Relaxed point defects in TiW3 (Fm-3m)

Each is one defect in a periodic cell, named by the atoms that it adds and removes. Nearby atoms may have rearranged, and its site needn't be the most stable one. Unless it was free, the lattice is the bulk crystal's, which may come from another functional.

Cu in place of one Ti atom (CuTi15W48), relaxed in r2SCAN:
64
Lattice="-6.3196 6.3196 -6.3196 6.3196 6.3196 -6.3196 6.3196 -6.3196 -6.3196" pbc="T T T"
W 4.757 4.755 -17.391
W 3.164 3.162 -15.798
Ti 6.324 3.166 -15.801
Ti 3.167 6.322 -15.802
W 1.57 1.569 -14.205
W 4.736 1.583 -14.219
W 7.912 1.583 -14.218
W 1.584 4.734 -14.219
W 4.743 4.741 -14.226
W 1.584 7.91 -14.219
Cu 0.004 0.002 -12.638
W 3.15 0.002 -12.638
Ti 6.324 0.002 -12.638
W 9.497 0.002 -12.638
W 0.004 3.149 -12.638
Ti 3.16 3.159 -12.638
W 6.324 3.162 -12.638
Ti 0.004 6.322 -12.638
W 3.164 6.322 -12.638
W 0.004 9.495 -12.638
W 1.57 -1.565 -11.071
W 4.736 -1.579 -11.057
W 7.912 -1.578 -11.057
W -1.563 1.568 -11.072
W 1.571 1.569 -11.071
W 4.736 1.583 -11.057
W 7.912 1.583 -11.057
W -1.577 4.734 -11.057
W 1.584 4.734 -11.057
W -1.577 7.91 -11.057
W 1.584 7.91 -11.057
W 4.743 4.741 -11.05
W 3.164 -3.158 -9.478
Ti 6.324 -3.161 -9.474
W 0.004 0.002 -9.491
Ti 3.16 0.002 -9.481
W 6.324 0.002 -9.478
W -3.156 3.162 -9.478
Ti 0.004 3.158 -9.482
W 3.164 3.162 -9.478
Ti 6.324 3.166 -9.474
Ti -3.16 6.322 -9.475
W 0.004 6.322 -9.478
Ti 3.167 6.322 -9.474
W 4.757 -4.751 -7.885
W 1.584 -1.579 -7.906
W 4.743 -1.586 -7.899
W -1.577 1.583 -7.906
W 1.584 1.583 -7.906
W 4.743 1.59 -7.899
W -1.584 4.741 -7.899
W 1.592 4.741 -7.899
W -4.749 4.755 -7.885
W 4.757 4.755 -7.885
Ti 3.167 -3.162 -6.318
Ti 0.004 0.002 -6.318
W 3.164 0.002 -6.318
Ti -3.16 3.165 -6.318
W 0.004 3.162 -6.318
Ti 3.168 3.166 -6.318
W 1.584 -1.579 -4.73
W -1.577 1.583 -4.73
W 1.584 1.583 -4.73
W 0.004 0.002 -3.145

Cu in place of one W atom (CuTi16W47), relaxed in r2SCAN:
64
Lattice="-6.3196 6.3196 -6.3196 6.3196 6.3196 -6.3196 6.3196 -6.3196 -6.3196" pbc="T T T"
W 4.748 4.746 -17.375
W 3.159 3.158 -15.79
Ti 6.326 3.163 -15.8
Ti 3.164 6.324 -15.8
W 6.3 6.298 -15.774
W 1.584 1.582 -14.199
W 4.74 1.58 -14.214
W 7.903 1.582 -14.218
W 1.581 4.738 -14.214
W 4.737 4.735 -14.211
W 1.584 7.902 -14.218
Ti 0.014 0.013 -12.627
Ti 6.323 0.005 -12.635
W 9.491 0.006 -12.634
Ti 3.154 3.152 -12.628
W 6.316 3.158 -12.634
Ti 0.006 6.321 -12.635
W 3.159 6.314 -12.634
W 0.008 9.489 -12.634
W 1.584 -1.559 -11.058
W 4.74 -1.574 -11.06
W 7.903 -1.578 -11.058
W -1.557 1.582 -11.058
Cu 1.583 1.582 -11.058
W 4.725 1.582 -11.058
W 7.904 1.582 -11.058
W -1.572 4.738 -11.06
W 1.584 4.723 -11.058
W 4.74 4.738 -11.055
W -1.576 7.902 -11.058
W 1.584 7.902 -11.058
W 3.159 -3.15 -9.482
Ti 6.326 -3.16 -9.477
Ti 3.154 0.012 -9.488
W 6.316 0.006 -9.482
W -3.148 3.158 -9.482
Ti 0.014 3.152 -9.488
W 3.187 3.185 -9.455
Ti 6.323 3.159 -9.481
Ti -3.159 6.324 -9.478
W 0.008 6.314 -9.482
Ti 3.161 6.321 -9.481
W 4.748 -4.735 -7.894
W 1.581 -1.574 -7.902
W 4.737 -1.571 -7.905
W -1.572 1.58 -7.902
W 1.584 1.582 -7.917
W 4.74 1.585 -7.902
W -4.733 4.746 -7.894
W -1.569 4.735 -7.905
W 1.586 4.738 -7.902
W 4.751 4.749 -7.891
Ti 3.164 -3.16 -6.316
W 6.3 -3.134 -6.342
Ti 0.006 0.005 -6.319
W 3.159 0.006 -6.326
Ti -3.159 3.162 -6.316
W 0.008 3.158 -6.326
Ti 3.161 3.159 -6.318
W -3.132 6.298 -6.342
W 1.584 -1.578 -4.738
W -1.576 1.582 -4.738
W 1.584 1.582 -4.738
W 0.008 0.006 -3.151

Al in place of one Ti atom (AlTi15W48), relaxed in r2SCAN:
64
Lattice="-6.3196 6.3196 -6.3196 6.3196 6.3196 -6.3196 6.3196 -6.3196 -6.3196" pbc="T T T"
W 4.739 4.737 -17.373
W 3.164 3.162 -15.798
Ti 6.324 3.164 -15.8
Ti 3.166 6.322 -15.801
W 1.589 1.587 -14.223
W 4.74 1.581 -14.217
W 7.907 1.581 -14.217
W 1.583 4.738 -14.217
W 4.745 4.743 -14.222
W 1.583 7.905 -14.217
Al 0.004 0.002 -12.638
W 3.138 0.002 -12.638
Ti 6.324 0.002 -12.638
W 9.509 0.002 -12.638
W 0.004 3.136 -12.638
Ti 3.162 3.16 -12.638
W 6.324 3.162 -12.638
Ti 0.004 6.322 -12.638
W 3.164 6.322 -12.638
W 0.004 9.507 -12.638
W 1.589 -1.583 -11.053
W 4.74 -1.577 -11.059
W 7.907 -1.577 -11.059
W -1.581 1.587 -11.053
W 1.589 1.587 -11.053
W 4.74 1.581 -11.059
W 7.907 1.581 -11.059
W -1.575 4.738 -11.059
W 1.583 4.738 -11.059
W 4.745 4.743 -11.054
W -1.575 7.906 -11.059
W 1.583 7.905 -11.059
W 3.164 -3.158 -9.478
Ti 6.324 -3.16 -9.476
W 0.004 0.002 -9.504
Ti 3.162 0.002 -9.48
W 6.324 0.002 -9.478
W -3.156 3.162 -9.478
Ti 0.004 3.16 -9.48
W 3.164 3.162 -9.478
Ti 6.324 3.165 -9.475
Ti -3.158 6.322 -9.476
W 0.004 6.322 -9.478
Ti 3.166 6.322 -9.475
W 4.739 -4.733 -7.903
W 1.583 -1.577 -7.902
W 4.745 -1.581 -7.897
W -1.575 1.581 -7.902
W 1.583 1.581 -7.902
W 4.745 1.586 -7.897
W -4.731 4.737 -7.903
W -1.58 4.743 -7.897
W 1.588 4.743 -7.897
W 4.739 4.737 -7.903
Ti 3.166 -3.161 -6.318
Ti 0.004 0.002 -6.318
W 3.164 0.002 -6.318
Ti -3.158 3.164 -6.318
W 0.004 3.162 -6.318
Ti 3.166 3.165 -6.318
W 1.583 -1.577 -4.735
W -1.575 1.581 -4.734
W 1.583 1.581 -4.735
W 0.004 0.002 -3.133

Al in place of one W atom (AlTi16W47), relaxed in r2SCAN:
64
Lattice="-6.3196 6.3196 -6.3196 6.3196 6.3196 -6.3196 6.3196 -6.3196 -6.3196" pbc="T T T"
W 3.162 3.161 -15.795
Ti 3.166 6.326 -15.803
W 6.307 6.305 -15.781
W 1.584 1.582 -14.191
W 4.744 1.585 -14.219
W 7.903 1.582 -14.218
W 1.586 4.742 -14.218
W 4.743 4.742 -14.218
W 1.584 7.902 -14.218
Ti 6.322 0.007 -12.633
W 9.486 0.003 -12.637
Ti 3.168 3.166 -12.642
W 6.322 3.161 -12.637
Ti 0.009 6.32 -12.633
W 3.162 6.32 -12.637
W 0.005 9.484 -12.637
W 1.584 -1.551 -11.058
W 4.744 -1.579 -11.055
W 7.903 -1.578 -11.058
W -1.549 1.582 -11.058
Al 1.584 1.582 -11.058
W 4.718 1.582 -11.058
W 7.904 1.582 -11.058
W -1.577 4.742 -11.055
W 1.584 4.716 -11.058
W 4.745 4.743 -11.06
W -1.577 7.902 -11.058
W 1.583 7.902 -11.058
W -1.577 11.061 -11.06
W 3.162 -3.155 -9.479
Ti 3.168 -0.002 -9.474
W 6.322 0.003 -9.479
W -3.153 3.161 -9.479
Ti 0 3.166 -9.474
W 3.181 3.179 -9.461
Ti 6.322 3.157 -9.483
Ti -3.161 6.326 -9.476
W 0.005 6.32 -9.479
Ti 3.159 6.32 -9.483
Ti 0.008 9.484 -9.483
W 1.586 -1.578 -7.898
W 4.743 -1.578 -7.898
W -1.577 1.585 -7.898
W 1.584 1.582 -7.924
W 4.745 1.58 -7.897
W -4.738 4.741 -7.899
W -1.576 4.742 -7.898
W 1.581 4.743 -7.897
W 4.744 4.742 -7.898
Ti 3.166 -3.163 -6.314
W 6.307 -3.141 -6.335
Ti 0.009 0.007 -6.32
W 3.162 0.003 -6.32
Ti -3.161 3.164 -6.314
W 0.005 3.161 -6.32
Ti 3.159 3.157 -6.32
W -3.139 6.305 -6.335
Ti 6.32 6.318 -6.322
W 1.584 -1.578 -4.738
W -1.577 1.582 -4.738
W 1.583 1.582 -4.738
W 0.005 0.003 -3.156
Ti 0.008 3.157 -3.156
W -1.577 1.58 -1.579

Sc in place of one Ti atom (ScTi15W48), relaxed in r2SCAN:
64
Lattice="-6.3196 6.3196 -6.3196 6.3196 6.3196 -6.3196 6.3196 -6.3196 -6.3196" pbc="T T T"
W 4.725 4.723 -17.358
W 3.164 3.162 -15.797
Ti 6.324 3.161 -15.797
Ti 3.163 6.322 -15.797
W 1.603 1.601 -14.237
W 4.748 1.583 -14.218
W 7.899 1.583 -14.218
W 1.584 4.746 -14.218
W 4.743 4.741 -14.214
W 1.584 7.898 -14.218
Sc 0.004 0.002 -12.638
W 3.169 0.002 -12.638
Ti 6.323 0.002 -12.638
W 9.478 0.002 -12.638
W 0.004 3.167 -12.638
Ti 3.165 3.163 -12.638
W 6.324 3.162 -12.638
Ti 0.004 6.322 -12.638
W 3.164 6.322 -12.638
W 0.004 9.477 -12.638
W 4.748 -1.578 -11.057
W 7.899 -1.578 -11.057
W 4.748 1.583 -11.057
W 7.899 1.583 -11.057
W -1.576 4.746 -11.057
W 1.584 4.746 -11.058
W 4.743 4.741 -11.062
W -1.576 7.898 -11.057
W 1.584 7.898 -11.058
W 1.603 -1.597 -11.039
W -1.595 1.601 -11.039
W 1.603 1.601 -11.039
W 3.164 -3.157 -9.478
Ti 6.324 -3.156 -9.479
W 0.004 0.002 -9.473
Ti 3.165 0.002 -9.477
W 6.324 0.002 -9.478
W -3.156 3.162 -9.478
Ti 0.004 3.163 -9.477
W 3.164 3.162 -9.478
Ti 6.324 3.161 -9.479
Ti -3.155 6.322 -9.479
W 0.004 6.322 -9.478
Ti 3.163 6.322 -9.479
W 4.725 -4.718 -7.917
W 1.584 -1.578 -7.894
W 4.743 -1.574 -7.899
W -1.576 1.583 -7.894
W 1.584 1.582 -7.894
W 4.743 1.578 -7.899
W -4.717 4.723 -7.917
W -1.572 4.741 -7.899
W 1.58 4.741 -7.899
W 4.724 4.723 -7.917
Ti 3.163 -3.157 -6.318
Ti 0.004 0.002 -6.318
W 3.164 0.002 -6.318
Ti -3.155 3.161 -6.318
W 0.004 3.162 -6.318
Ti 3.163 3.161 -6.318
W 1.584 -1.578 -4.742
W -1.576 1.583 -4.742
W 1.584 1.582 -4.742
W 0.004 0.002 -3.163

Sc in place of one W atom (ScTi16W47), relaxed in r2SCAN:
64
Lattice="-6.3196 6.3196 -6.3196 6.3196 6.3196 -6.3196 6.3196 -6.3196 -6.3196" pbc="T T T"
W 6.284 6.282 -15.758
W 1.584 1.582 -14.212
W 4.747 1.585 -14.221
W 7.903 1.582 -14.218
W 1.587 4.745 -14.221
W 4.746 4.744 -14.22
W 1.584 7.902 -14.218
Ti 3.184 3.182 -12.658
Ti 6.332 0.005 -12.635
W 9.478 0.001 -12.639
W 6.329 3.163 -12.639
Ti 9.475 3.159 -12.635
Ti 0.007 6.33 -12.635
W 3.164 6.328 -12.639
W 0.003 9.476 -12.639
Ti 3.16 9.473 -12.634
W 1.584 -1.572 -11.058
W 4.747 -1.581 -11.055
W 7.903 -1.578 -11.058
W -1.57 1.582 -11.058
Sc 1.584 1.582 -11.058
W 4.737 1.582 -11.058
W 7.903 1.582 -11.058
W -1.579 4.745 -11.055
W 1.584 4.736 -11.058
W 4.747 4.745 -11.061
W -1.576 7.902 -11.058
W 1.583 7.902 -11.058
Ti 3.184 -0.018 -9.458
W 6.329 0.001 -9.477
Ti 9.475 0.005 -9.481
Ti -0.016 3.182 -9.458
Ti 6.332 3.159 -9.481
W 0.003 6.327 -9.477
Ti 3.16 6.331 -9.481
Ti 0.007 9.473 -9.481
W 3.203 3.201 -9.439
W 1.587 -1.581 -7.895
W 4.746 -1.58 -7.896
W -1.579 1.585 -7.895
W 1.584 1.582 -7.904
W 4.747 1.579 -7.895
W -1.578 4.744 -7.896
W 1.581 4.745 -7.895
W 4.742 4.74 -7.9
W 6.284 -3.118 -6.358
W -3.116 6.283 -6.357
Ti 0.007 0.005 -6.31
W 3.164 0.001 -6.312
W 0.003 3.163 -6.312
Ti 3.16 3.159 -6.309
Ti 6.304 6.302 -6.338
W 1.584 -1.578 -4.738
W -1.576 1.582 -4.738
W 1.583 1.582 -4.738
W 4.741 4.739 -4.741
W 3.158 -3.157 -3.158
W 0.003 0.001 -3.164
Ti 3.16 0.005 -3.167
W -3.155 3.156 -3.158
Ti 0.007 3.159 -3.167
W 3.164 3.163 -3.164
W 1.581 -1.581 -1.582
W -1.579 1.579 -1.582

Mo in place of one Ti atom (MoTi15W48), relaxed in r2SCAN:
64
Lattice="-6.3196 6.3196 -6.3196 6.3196 6.3196 -6.3196 6.3196 -6.3196 -6.3196" pbc="T T T"
W 4.739 4.739 -14.221
Ti 3.163 3.163 -12.639
W 6.32 3.16 -12.639
W 3.16 6.32 -12.639
W 1.573 1.573 -11.066
W 4.738 1.58 -11.059
W 7.901 1.58 -11.059
W 1.58 4.738 -11.059
W 4.739 4.739 -11.058
W 1.58 7.901 -11.059
W 0 0 -9.466
Ti 3.163 0 -9.477
W 6.32 0 -9.479
Ti 9.477 0 -9.477
Ti 0 3.163 -9.477
W 3.16 3.16 -9.479
Ti 6.32 3.157 -9.482
W 0 6.32 -9.479
Ti 3.157 6.32 -9.482
Ti 0 9.477 -9.477
W 1.58 -1.58 -7.901
W 4.739 -1.582 -7.9
W 7.9 -1.582 -7.9
W -1.58 1.58 -7.901
W 1.58 1.58 -7.901
W 4.739 1.582 -7.9
W 7.9 1.582 -7.9
W -1.582 4.739 -7.9
W 1.582 4.739 -7.9
W 4.747 4.747 -7.893
W -1.582 7.9 -7.9
W 1.582 7.9 -7.9
Ti 3.157 -3.157 -6.32
W 6.32 -3.146 -6.32
Ti 0 0 -6.32
W 3.16 0 -6.32
Ti 6.32 0 -6.32
W 6.32 3.146 -6.32
Ti -3.157 3.157 -6.32
W 0 3.16 -6.32
Ti 3.157 3.157 -6.32
W -3.146 6.32 -6.32
Ti 0 6.32 -6.32
W 3.146 6.32 -6.32
W 4.747 -4.747 -4.747
W 1.58 -1.58 -4.738
W 4.739 -1.582 -4.739
W -1.58 1.58 -4.738
W 1.58 1.58 -4.738
W 4.739 1.582 -4.739
W -4.747 4.747 -4.747
W -1.582 4.739 -4.739
W 1.582 4.739 -4.739
W 4.747 4.747 -4.747
W 3.16 -3.16 -3.16
W 0 0 -3.173
Ti 3.163 0 -3.163
W -3.16 3.16 -3.16
Ti 0 3.163 -3.163
W 3.16 3.16 -3.16
W 1.573 -1.573 -1.573
W -1.573 1.573 -1.573
W 1.573 1.573 -1.573
Mo 0 0 0

Mo in place of one W atom (MoTi16W47), relaxed in r2SCAN:
64
Lattice="-6.3196 6.3196 -6.3196 6.3196 6.3196 -6.3196 6.3196 -6.3196 -6.3196" pbc="T T T"
W 4.745 4.743 -17.377
W 3.164 3.162 -15.797
Ti 6.322 3.161 -15.797
Ti 3.163 6.321 -15.796
W 4.743 1.581 -14.216
W 7.904 1.582 -14.218
W 1.583 4.741 -14.217
W 4.743 4.741 -14.216
W 1.584 7.902 -14.218
Ti 0.01 0.008 -12.632
W 3.164 0.002 -12.638
Ti 6.324 0.001 -12.639
W 9.484 0.002 -12.638
W 0.004 3.162 -12.638
Ti 3.157 3.156 -12.632
W 6.323 3.162 -12.638
Ti 0.003 6.323 -12.639
W 3.164 6.321 -12.638
W 0.004 9.482 -12.638
W 4.743 -1.576 -11.059
W 7.904 -1.578 -11.058
Mo 1.583 1.582 -11.058
W 4.75 1.582 -11.058
W 7.904 1.582 -11.058
W -1.575 4.741 -11.059
W 1.584 4.749 -11.058
W 4.742 4.741 -11.057
W -1.576 7.902 -11.058
W 1.584 7.902 -11.058
W 3.164 -3.157 -9.478
Ti 6.323 -3.157 -9.479
W 0.004 0.002 -9.478
Ti 3.157 0.008 -9.484
W 6.323 0.002 -9.478
W -3.155 3.162 -9.478
Ti 0.01 3.156 -9.484
W 3.163 3.161 -9.479
Ti 6.324 3.163 -9.477
Ti -3.155 6.321 -9.478
W 0.004 6.321 -9.478
Ti 3.165 6.322 -9.477
W 4.745 -4.737 -7.897
W 1.583 -1.577 -7.899
W 4.743 -1.576 -7.899
W -1.575 1.581 -7.899
W 1.584 1.582 -7.891
W 4.742 1.583 -7.899
W -4.735 4.743 -7.897
W -1.575 4.741 -7.899
W 1.585 4.741 -7.899
W 4.745 4.743 -7.897
Ti 3.164 -3.156 -6.319
Ti 0.003 0.001 -6.317
W 3.164 0.002 -6.319
Ti -3.155 3.162 -6.319
W 0.004 3.162 -6.319
Ti 3.165 3.163 -6.318
W 4.737 -4.737 -4.738
W 1.584 -1.578 -4.738
W -1.576 1.582 -4.738
W 1.584 1.582 -4.738
W -4.736 4.735 -4.738
W 0.004 0.002 -3.158
W 1.584 1.582 -1.585

Nb in place of one Ti atom (NbTi15W48), relaxed in r2SCAN:
64
Lattice="-6.3196 6.3196 -6.3196 6.3196 6.3196 -6.3196 6.3196 -6.3196 -6.3196" pbc="T T T"
W 4.739 4.738 -17.373
W 3.164 3.162 -15.798
Ti 6.323 3.158 -15.794
Ti 3.16 6.322 -15.794
W 1.588 1.586 -14.222
W 4.745 1.583 -14.218
W 7.902 1.582 -14.218
W 1.584 4.744 -14.218
W 4.743 4.741 -14.216
W 1.584 7.9 -14.218
Nb 0.004 0.002 -12.638
W 3.184 0.002 -12.638
Ti 6.324 0.002 -12.638
W 9.464 0.002 -12.638
W 0.004 3.182 -12.638
Ti 3.168 3.166 -12.638
W 6.324 3.162 -12.638
Ti 0.004 6.322 -12.638
W 3.163 6.322 -12.638
W 0.004 9.463 -12.638
W 1.588 -1.582 -11.054
W 4.745 -1.578 -11.057
W 7.902 -1.578 -11.057
W -1.58 1.587 -11.054
W 1.588 1.586 -11.054
W 4.745 1.582 -11.058
W 7.902 1.582 -11.058
W -1.576 4.744 -11.057
W 1.584 4.744 -11.058
W 4.743 4.741 -11.06
W -1.576 7.9 -11.057
W 1.584 7.9 -11.058
W 3.164 -3.158 -9.478
Ti 6.323 -3.154 -9.482
W 0.004 0.002 -9.459
Ti 3.168 0.002 -9.474
W 6.324 0.002 -9.478
W -3.156 3.162 -9.478
Ti 0.004 3.166 -9.474
W 3.164 3.162 -9.478
Ti 6.323 3.158 -9.482
Ti -3.152 6.322 -9.482
W 0.004 6.322 -9.478
Ti 3.16 6.322 -9.482
W 4.739 -4.733 -7.902
W 1.584 -1.578 -7.896
W 4.743 -1.576 -7.899
W -1.576 1.583 -7.896
W 1.584 1.582 -7.896
W 4.743 1.58 -7.899
W -4.731 4.738 -7.902
W -1.574 4.741 -7.899
W 1.582 4.741 -7.899
W 4.739 4.737 -7.903
Ti 3.16 -3.154 -6.318
Ti 0.004 0.002 -6.318
W 3.163 0.002 -6.318
Ti -3.152 3.158 -6.318
W 0.004 3.162 -6.318
Ti 3.16 3.158 -6.318
W 1.584 -1.578 -4.74
W -1.576 1.583 -4.74
W 1.584 1.582 -4.74
W 0.004 0.002 -3.178

Nb in place of one W atom (NbTi16W47), relaxed in r2SCAN:
64
Lattice="-6.3196 6.3196 -6.3196 6.3196 6.3196 -6.3196 6.3196 -6.3196 -6.3196" pbc="T T T"
W 6.309 6.307 -15.782
W 4.744 1.584 -14.219
W 7.903 1.582 -14.218
W 1.585 4.743 -14.219
W 4.744 4.742 -14.218
W 1.584 7.902 -14.218
Ti 6.328 0.002 -12.638
W 9.48 0.001 -12.639
Ti 3.173 3.172 -12.647
W 6.327 3.163 -12.639
Ti 0.004 6.326 -12.638
W 3.165 6.325 -12.639
W 0.003 9.478 -12.639
W 4.745 -1.579 -11.056
W 7.903 -1.578 -11.058
W -1.579 1.582 -11.058
Nb 1.585 1.582 -11.058
W 4.747 1.582 -11.058
W 7.903 1.582 -11.058
W -1.577 4.743 -11.056
W 1.584 4.745 -11.058
W 4.745 4.743 -11.06
W -1.576 7.902 -11.058
W 1.584 7.902 -11.058
W -1.577 11.061 -11.06
Ti 3.173 -0.007 -9.468
W 6.327 0.001 -9.477
Ti 9.479 0.002 -9.478
W -3.16 3.163 -9.477
Ti -0.005 3.172 -9.468
W 3.179 3.178 -9.463
Ti 6.328 3.162 -9.478
W 0.003 6.325 -9.477
Ti 3.163 6.326 -9.478
W -3.155 9.483 -9.482
Ti 0.004 9.478 -9.478
W 1.585 -1.579 -7.897
W 4.744 -1.578 -7.898
W -1.577 1.584 -7.897
W 1.584 1.582 -7.895
W 4.744 1.58 -7.897
W -4.738 4.741 -7.899
W -1.577 4.742 -7.898
W 1.582 4.743 -7.897
W 4.743 4.742 -7.898
W -4.736 7.902 -7.901
Ti 3.159 -3.158 -6.318
W 6.309 -3.142 -6.333
Ti 0.004 0.003 -6.314
W 3.165 0.001 -6.315
Ti -3.156 3.158 -6.318
W 0.003 3.163 -6.315
Ti 3.163 3.162 -6.314
W -3.14 6.307 -6.333
Ti 6.315 6.313 -6.327
W 1.584 -1.578 -4.738
W -1.576 1.582 -4.738
W 1.584 1.582 -4.738
W -4.735 4.739 -4.738
W 0.003 0.001 -3.162
Ti 3.163 0.002 -3.163
W -3.155 3.158 -3.157
Ti 0.004 3.161 -3.162
W -1.577 1.58 -1.579

Zn in place of one Ti atom (Ti15W48Zn), relaxed in r2SCAN:
64
Lattice="-6.3196 6.3196 -6.3196 6.3196 6.3196 -6.3196 6.3196 -6.3196 -6.3196" pbc="T T T"
W 4.746 4.744 -17.38
W 3.164 3.162 -15.798
Ti 6.324 3.164 -15.8
Ti 3.166 6.322 -15.8
W 1.581 1.58 -14.216
W 4.739 1.582 -14.218
W 7.909 1.582 -14.218
W 1.583 4.737 -14.218
W 4.744 4.742 -14.223
W 1.583 7.907 -14.218
Zn 0.005 0.003 -12.637
W 3.146 0.002 -12.638
Ti 6.324 0.002 -12.638
W 9.501 0.002 -12.638
W 0.004 3.144 -12.638
Ti 3.162 3.16 -12.638
W 6.323 3.162 -12.638
Ti 0.004 6.322 -12.638
W 3.164 6.322 -12.638
W 0.004 9.499 -12.638
W 1.581 -1.576 -11.06
W 4.738 -1.578 -11.058
W 7.909 -1.578 -11.058
W -1.574 1.579 -11.061
W 1.582 1.58 -11.06
W 4.739 1.582 -11.058
W 7.909 1.582 -11.058
W -1.576 4.737 -11.058
W 1.584 4.737 -11.058
W 4.744 4.742 -11.052
W -1.576 7.907 -11.058
W 1.584 7.907 -11.058
W 3.164 -3.158 -9.478
Ti 6.324 -3.16 -9.476
W 0.004 0.002 -9.496
Ti 3.162 0.002 -9.48
W 6.323 0.002 -9.478
W -3.156 3.162 -9.478
Ti 0.004 3.16 -9.48
W 3.164 3.162 -9.478
Ti 6.324 3.164 -9.476
Ti -3.158 6.322 -9.476
W 0.004 6.322 -9.478
Ti 3.166 6.322 -9.475
W 4.746 -4.741 -7.895
W 1.583 -1.578 -7.903
W 4.744 -1.583 -7.898
W -1.576 1.582 -7.903
W 1.584 1.582 -7.903
W 4.744 1.588 -7.898
W -4.739 4.744 -7.896
W -1.581 4.742 -7.898
W 1.589 4.742 -7.898
W 4.746 4.745 -7.895
Ti 3.166 -3.16 -6.318
Ti 0.004 0.002 -6.318
W 3.163 0.002 -6.318
Ti -3.158 3.164 -6.318
W 0.004 3.162 -6.318
Ti 3.166 3.165 -6.318
W 1.583 -1.578 -4.733
W -1.576 1.582 -4.733
W 1.584 1.582 -4.733
W 0.004 0.002 -3.14

Zn in place of one W atom (Ti16W47Zn), relaxed in r2SCAN:
64
Lattice="-6.3196 6.3196 -6.3196 6.3196 6.3196 -6.3196 6.3196 -6.3196 -6.3196" pbc="T T T"
W 4.742 4.742 -17.379
W 3.157 3.157 -15.794
W 6.299 6.299 -15.778
W 1.58 1.58 -14.205
W 4.738 1.58 -14.217
W 1.58 4.738 -14.217
W 4.735 4.735 -14.215
Ti 0.006 0.006 -12.633
Ti 6.318 0.003 -12.636
W 9.485 0.002 -12.637
Ti 3.154 3.154 -12.633
W 6.314 3.157 -12.637
Ti 9.481 3.157 -12.636
Ti 0.003 6.318 -12.636
W 3.157 6.314 -12.637
W 0.002 9.485 -12.637
Ti 3.157 9.481 -12.636
W 1.58 -1.565 -11.059
W 4.738 -1.578 -11.059
W -1.565 1.58 -11.059
Zn 1.58 1.58 -11.059
W 4.725 1.58 -11.059
W 7.9 1.58 -11.059
W -1.578 4.738 -11.059
W 1.58 4.725 -11.059
W 4.738 4.738 -11.059
W 1.58 7.9 -11.059
W 3.157 -3.155 -9.482
Ti 3.154 0.006 -9.485
W 6.314 0.002 -9.482
Ti 9.481 0.003 -9.482
W -3.155 3.157 -9.482
Ti 0.006 3.154 -9.485
W 3.181 3.181 -9.458
Ti 6.318 3.157 -9.482
W 0.002 6.314 -9.482
Ti 3.157 6.318 -9.482
Ti 0.003 9.481 -9.482
W 4.742 -4.74 -7.898
W 1.58 -1.578 -7.901
W 4.735 -1.575 -7.904
W -1.578 1.58 -7.901
W 1.58 1.58 -7.914
W 4.738 1.58 -7.901
W 7.9 1.58 -7.9
W -4.74 4.742 -7.898
W -1.575 4.735 -7.904
W 1.58 4.738 -7.901
W 4.744 4.744 -7.895
W 1.58 7.9 -7.9
W 6.299 -3.139 -6.341
Ti 0.003 0.003 -6.321
W 3.157 0.002 -6.325
W 0.002 3.157 -6.325
Ti 3.157 3.157 -6.321
W -3.139 6.299 -6.341
W 1.58 -1.58 -4.74
W -1.58 1.58 -4.74
W 1.58 1.58 -4.74
W 4.74 1.58 -4.74
W 1.58 4.74 -4.74
W 0.002 0.002 -3.155
Ti 3.157 0.003 -3.158
Ti 0.003 3.157 -3.158

Fe in place of one Ti atom (FeTi15W48, net moment 1.7 μB), relaxed in r2SCAN:
64
Lattice="-6.3196 6.3196 -6.3196 6.3196 6.3196 -6.3196 6.3196 -6.3196 -6.3196" pbc="T T T"
W 4.765 4.763 -17.399
W 3.164 3.162 -15.798
Ti 6.323 3.165 -15.8
Ti 3.166 6.322 -15.8
W 1.563 1.561 -14.197
W 4.736 1.583 -14.218
W 7.911 1.583 -14.218
W 1.585 4.734 -14.219
W 4.743 4.741 -14.225
W 1.585 7.909 -14.219
Fe 0.004 0.002 -12.638
W 3.16 0.002 -12.638
Ti 6.324 0.002 -12.638
W 9.488 0.002 -12.638
W 0.004 3.158 -12.638
Ti 3.161 3.159 -12.638
W 6.324 3.162 -12.638
Ti 0.004 6.322 -12.638
W 3.164 6.322 -12.638
W 0.004 9.486 -12.638
W 1.563 -1.557 -11.079
W 4.736 -1.578 -11.057
W 7.911 -1.578 -11.057
W -1.555 1.561 -11.079
W 1.563 1.561 -11.079
W 4.736 1.583 -11.057
W 7.911 1.583 -11.057
W -1.577 4.734 -11.057
W 1.584 4.734 -11.057
W 4.743 4.741 -11.05
W -1.577 7.909 -11.057
W 1.584 7.909 -11.057
W 3.164 -3.158 -9.478
Ti 6.323 -3.16 -9.475
W 0.004 0.002 -9.482
Ti 3.161 0.002 -9.481
W 6.324 0.002 -9.478
W -3.156 3.162 -9.478
Ti 0.004 3.159 -9.481
W 3.164 3.162 -9.478
Ti 6.323 3.165 -9.475
Ti -3.159 6.322 -9.475
W 0.004 6.322 -9.478
Ti 3.166 6.322 -9.475
W 4.765 -4.759 -7.877
W 1.585 -1.579 -7.906
W 4.743 -1.585 -7.899
W -1.577 1.583 -7.906
W 1.584 1.583 -7.906
W 4.743 1.59 -7.899
W -1.583 4.741 -7.899
W 1.591 4.741 -7.899
W -4.757 4.763 -7.877
W 4.765 4.763 -7.877
Ti 3.167 -3.161 -6.318
Ti 0.004 0.002 -6.318
W 3.164 0.002 -6.318
Ti -3.159 3.165 -6.318
W 0.004 3.162 -6.318
Ti 3.166 3.165 -6.318
W 1.585 -1.579 -4.731
W -1.577 1.583 -4.731
W 1.584 1.583 -4.731
W 0.004 0.002 -3.154
